Relaxed structures: F-43m BP(110) on C2/c Ta2O5(110)

5 cells of BP(110) on 2 of Ta2O5(110), with [1-12] along [001]; the film is strained by +2.9% and −1.6% in the plane and −0.2% along its normal. The learned potential PET-MAD placed the film on the substrate, for up to three pairs of terminations. DFT then relaxed up to 6 Å on each side of the interface, with the rest of the substrate held and the rest of the film rigid, and the same atoms of each slab alone.

The interface (70 B, 80 O, 70 P and 32 Ta atoms), relaxed in r2SCAN+rVV10:
252
Lattice="5.5109 0 0 2.3409 13.3096 0 0 0 53.76" pbc="T T F"
O 6.576 6.513 6.797
O 4.991 13.168 6.797
O 2.091 3.45 6.93
O 6.016 10.105 6.93
Ta 2.144 1.623 7.444
Ta 6.07 8.278 7.444
O 0.434 1.407 7.95
O 5.141 3.926 7.851
O 4.36 8.062 7.95
O 3.556 10.581 7.851
Ta 1.289 5.003 8.039
Ta 5.215 11.658 8.039
O 3.337 1.763 8.807
O 1.752 8.418 8.807
O 2.851 5.627 8.887
O 6.777 12.282 8.887
Ta 4.984 2.69 9.273
Ta 3.399 9.345 9.273
O 5.647 5.959 9.363
O 4.062 12.613 9.363
O 1.294 3.523 9.699
O 5.22 10.177 9.699
O 4.011 3.858 10.433
Ta 4.089 6.007 10.408
O 2.426 10.512 10.433
Ta 2.504 12.662 10.408
O 5.396 1.186 10.511
O 3.811 7.841 10.511
O 2.562 1.565 11.431
O 6.488 8.22 11.431
Ta 2.196 3.437 11.477
O 2.304 5.546 11.529
Ta 6.122 10.092 11.477
O 6.23 12.2 11.529
O 5.046 5.787 12.209
O 3.461 12.442 12.209
O 0.659 3.413 12.469
O 4.585 10.068 12.469
Ta 2.908 0.199 12.695
Ta 1.323 6.854 12.695
O 3.414 3.611 12.978
O 1.829 10.266 12.978
O 4.437 0.906 13.447
O 2.852 7.561 13.447
Ta 4.943 4.319 13.731
Ta 3.358 10.973 13.731
O 1.682 1.105 13.956
O 5.608 7.76 13.956
O 1.221 5.385 14.216
O 5.146 12.04 14.216
O 3.976 5.638 14.864
O 2.391 12.293 14.864
Ta 5.664 1.094 14.989
O 5.304 2.971 15.038
Ta 4.079 7.749 14.989
O 3.719 9.626 15.038
O 2.548 3.305 15.894
Ta 2.188 5.182 15.943
O 6.474 9.96 15.894
Ta 6.114 11.837 15.943
O 3.876 0.638 16.068
O 2.291 7.293 16.068
O 1.12 0.891 16.716
O 5.046 7.546 16.716
O 6.17 5.171 16.976
O 4.585 11.826 16.976
Ta 2.908 1.957 17.202
Ta 6.834 8.612 17.202
O 3.414 5.37 17.485
O 7.34 12.024 17.485
O 4.437 2.665 17.954
O 2.852 9.319 17.954
Ta 4.943 6.077 18.238
Ta 3.358 12.732 18.238
O 1.682 2.863 18.463
O 5.608 9.518 18.463
O 2.806 0.489 18.723
O 6.731 7.144 18.723
O 5.547 0.732 19.403
O 3.963 7.393 19.359
Ta 5.665 2.888 19.492
Ta 4.063 9.511 19.462
O 3.697 11.391 19.526
O 5.3 4.745 19.562
O 6.412 11.748 20.45
Ta 3.882 0.262 20.466
O 3.84 2.437 20.547
O 2.511 5.032 20.462
Ta 2.182 6.884 20.471
O 2.282 9.102 20.563
O 1.053 2.646 21.236
O 4.997 9.405 21.182
O 2.214 0.145 21.517
O 6.115 6.936 21.457
Ta 2.924 3.627 21.769
Ta 6.777 10.233 21.754
O 3.386 7.195 21.935
O 4.964 0.635 22.059
O 2.757 11.334 22.351
O 4.49 4.257 22.584
Ta 1.204 1.078 22.711
Ta 4.943 7.854 22.762
O 1.794 4.819 23
O 6.606 8.923 23.092
O 5.689 11.367 23.103
O 2.561 2.321 23.157
O 3.955 9.282 23.698
Ta 3.998 11.131 23.697
Ta 5.782 4.72 23.935
O 4.995 6.472 24.044
O 3.853 13.266 24.352
O 5.737 3.055 24.827
B 3.539 13.204 25.901
P 4.876 0.547 25.98
B 5.066 2.544 26.041
P 3.232 3.244 26.037
P 1.494 5.853 26.102
P 5.303 8.57 26.128
P 3.571 11.235 26.172
B 3.168 5.053 26.477
B 1.417 7.732 26.481
B 5.261 10.421 26.524
P 2.223 0.596 27.536
B 2.298 2.563 27.668
P 5.995 3.199 27.666
B 6.077 5.166 27.749
P 4.305 5.907 27.717
B 4.36 7.859 27.741
P 2.574 8.55 27.715
B 2.611 10.51 27.731
P 6.374 11.303 27.721
B 6.397 13.263 27.653
B 3.636 13.222 29.201
P 4.981 0.581 29.262
B 5.073 2.553 29.279
P 3.25 3.211 29.269
B 3.329 5.194 29.308
P 1.517 5.875 29.308
B 1.599 7.86 29.316
P 5.304 8.556 29.305
B 5.38 10.542 29.305
P 3.569 11.231 29.284
P 2.231 0.57 30.845
B 2.321 2.555 30.877
P 6.008 3.224 30.877
B 6.091 5.209 30.896
P 4.275 5.891 30.888
B 4.364 7.879 30.893
P 2.547 8.559 30.89
B 2.626 10.549 30.882
P 6.32 11.233 30.888
B 6.402 13.217 30.871
P 4.987 0.576 32.479
B 5.073 2.562 32.479
P 3.251 3.237 32.479
B 3.336 5.224 32.479
P 1.515 5.899 32.479
B 1.6 7.886 32.479
P 5.29 8.561 32.479
B 5.375 10.548 32.479
P 3.553 11.223 32.479
B 3.639 13.21 32.479
P 2.232 0.576 34.076
B 2.317 2.562 34.076
P 6.006 3.237 34.076
B 6.092 5.224 34.076
P 4.27 5.899 34.076
B 4.356 7.886 34.076
P 2.534 8.561 34.076
B 2.619 10.548 34.076
P 6.309 11.223 34.076
B 6.394 13.21 34.076
P 4.987 0.576 35.673
B 5.073 2.562 35.673
P 3.251 3.237 35.673
B 3.336 5.224 35.673
P 1.515 5.899 35.673
B 1.6 7.886 35.673
P 5.29 8.561 35.673
B 5.375 10.548 35.673
P 3.553 11.223 35.673
B 3.639 13.21 35.673
P 2.232 0.576 37.269
B 2.317 2.562 37.27
P 6.006 3.237 37.269
B 6.092 5.224 37.27
P 4.27 5.899 37.269
B 4.356 7.886 37.27
P 2.534 8.561 37.269
B 2.619 10.548 37.27
P 6.309 11.223 37.269
B 6.394 13.21 37.27
P 4.987 0.576 38.866
B 5.073 2.562 38.867
P 3.251 3.237 38.866
B 3.336 5.224 38.867
P 1.515 5.899 38.866
B 1.6 7.886 38.867
P 5.29 8.561 38.866
B 5.375 10.548 38.867
P 3.553 11.223 38.866
B 3.639 13.21 38.867
P 2.232 0.576 40.463
B 2.317 2.562 40.463
P 6.006 3.237 40.463
B 6.092 5.224 40.463
P 4.27 5.899 40.463
B 4.356 7.886 40.463
P 2.534 8.561 40.463
B 2.619 10.548 40.463
P 6.309 11.223 40.463
B 6.394 13.21 40.463
P 4.987 0.576 42.06
B 5.073 2.562 42.06
P 3.251 3.237 42.06
B 3.336 5.224 42.06
P 1.515 5.899 42.06
B 1.6 7.886 42.06
P 5.29 8.561 42.06
B 5.375 10.548 42.06
P 3.553 11.223 42.06
B 3.639 13.21 42.06
B 2.316 2.561 43.648
B 6.091 5.223 43.648
B 4.355 7.885 43.648
B 2.619 10.547 43.648
B 6.393 13.209 43.648
P 2.23 0.575 43.658
P 6.005 3.237 43.658
P 4.268 5.899 43.658
P 2.532 8.561 43.658
P 6.307 11.223 43.658
P 5.016 0.602 45.253
B 5.077 2.564 45.27
P 3.28 3.264 45.253
B 3.341 5.226 45.27
P 1.544 5.926 45.253
B 1.605 7.888 45.27
P 5.319 8.588 45.253
B 5.38 10.55 45.27
P 3.582 11.25 45.253
B 3.644 13.212 45.27
B 2.111 2.453 46.499
B 5.886 5.115 46.499
B 4.15 7.777 46.499
B 2.414 10.439 46.499
B 6.189 13.101 46.499
P 2.19 0.59 46.967
P 5.965 3.252 46.967
P 4.229 5.913 46.967
P 2.493 8.575 46.967
P 6.267 11.237 46.967

The strained slab of F-43m BP(110) alone (70 B and 70 P atoms), relaxed in r2SCAN+rVV10:
140
Lattice="5.5109 0 0 2.3409 13.3096 0 0 0 34.56" pbc="T T F"
P 4.901 0.604 6.785
P 3.164 3.265 6.785
P 1.428 5.927 6.786
P 5.203 8.589 6.785
P 3.467 11.251 6.786
B 4.822 2.467 7.254
B 3.085 5.128 7.255
B 6.86 7.79 7.254
B 5.124 10.453 7.255
B 3.388 13.114 7.255
P 2.225 0.621 8.489
B 2.284 2.58 8.488
P 6 3.282 8.489
B 6.058 5.242 8.488
P 4.263 5.944 8.49
B 4.322 7.904 8.488
P 2.527 8.606 8.489
B 2.586 10.566 8.488
P 6.302 11.268 8.489
B 6.361 13.228 8.488
P 4.954 0.594 10.085
B 5.036 2.578 10.099
P 3.218 3.256 10.085
B 3.3 5.24 10.099
P 1.482 5.918 10.085
B 1.564 7.902 10.099
P 5.256 8.579 10.085
B 5.338 10.563 10.098
P 3.521 11.242 10.085
B 3.602 13.226 10.099
P 2.203 0.595 11.689
B 2.287 2.582 11.688
P 5.977 3.257 11.689
B 6.062 5.244 11.688
P 4.241 5.919 11.689
B 4.326 7.905 11.688
P 2.505 8.581 11.689
B 2.589 10.568 11.688
P 6.279 11.242 11.688
B 6.365 13.229 11.688
P 4.955 0.593 13.286
B 5.04 2.58 13.286
P 3.219 3.255 13.286
B 3.304 5.242 13.286
P 1.483 5.917 13.286
B 1.568 7.904 13.286
P 5.257 8.579 13.286
B 5.343 10.566 13.286
P 3.521 11.241 13.286
B 3.607 13.228 13.286
P 2.2 0.593 14.883
B 2.285 2.58 14.883
P 5.974 3.255 14.883
B 6.06 5.242 14.883
P 4.238 5.917 14.883
B 4.324 7.904 14.883
P 2.502 8.579 14.883
B 2.587 10.566 14.883
P 6.277 11.241 14.883
B 6.362 13.228 14.883
P 4.955 0.593 16.48
B 5.04 2.58 16.48
P 3.219 3.255 16.48
B 3.304 5.242 16.48
P 1.483 5.917 16.48
B 1.568 7.904 16.48
P 5.257 8.579 16.48
B 5.343 10.566 16.48
P 3.521 11.241 16.48
B 3.607 13.228 16.48
P 2.2 0.593 18.076
B 2.285 2.58 18.077
P 5.974 3.255 18.076
B 6.06 5.242 18.077
P 4.238 5.917 18.076
B 4.324 7.904 18.077
P 2.502 8.579 18.076
B 2.587 10.566 18.077
P 6.277 11.241 18.076
B 6.362 13.228 18.077
P 4.955 0.593 19.673
B 5.04 2.58 19.673
P 3.219 3.255 19.673
B 3.304 5.242 19.673
P 1.483 5.917 19.673
B 1.568 7.904 19.673
P 5.257 8.579 19.673
B 5.343 10.566 19.673
P 3.521 11.241 19.673
B 3.607 13.228 19.673
P 2.2 0.593 21.27
B 2.285 2.58 21.27
P 5.974 3.255 21.27
B 6.06 5.242 21.27
P 4.238 5.917 21.27
B 4.324 7.904 21.27
P 2.502 8.579 21.27
B 2.587 10.566 21.27
P 6.277 11.241 21.27
B 6.362 13.228 21.27
P 4.955 0.593 22.867
B 5.04 2.58 22.867
P 3.219 3.255 22.867
B 3.304 5.242 22.867
P 1.483 5.917 22.867
B 1.568 7.904 22.867
P 5.257 8.579 22.867
B 5.343 10.566 22.867
P 3.521 11.241 22.867
B 3.607 13.228 22.867
P 2.198 0.593 24.465
B 2.284 2.579 24.455
P 5.972 3.255 24.465
B 6.059 5.241 24.455
P 4.236 5.917 24.465
B 4.322 7.903 24.455
P 2.5 8.579 24.465
B 2.586 10.565 24.455
P 6.275 11.241 24.465
B 6.361 13.226 24.455
P 4.984 0.62 26.06
B 5.045 2.582 26.077
P 3.248 3.282 26.06
B 3.309 5.244 26.077
P 1.512 5.944 26.06
B 1.573 7.906 26.077
P 5.286 8.606 26.06
B 5.348 10.568 26.077
P 3.55 11.268 26.06
B 3.611 13.229 26.077
B 2.079 2.471 27.306
B 5.854 5.133 27.306
B 4.118 7.795 27.306
B 2.382 10.456 27.306
B 6.156 13.118 27.306
P 2.158 0.608 27.774
P 5.933 3.269 27.774
P 4.196 5.931 27.774
P 2.46 8.593 27.774
P 6.235 11.255 27.774
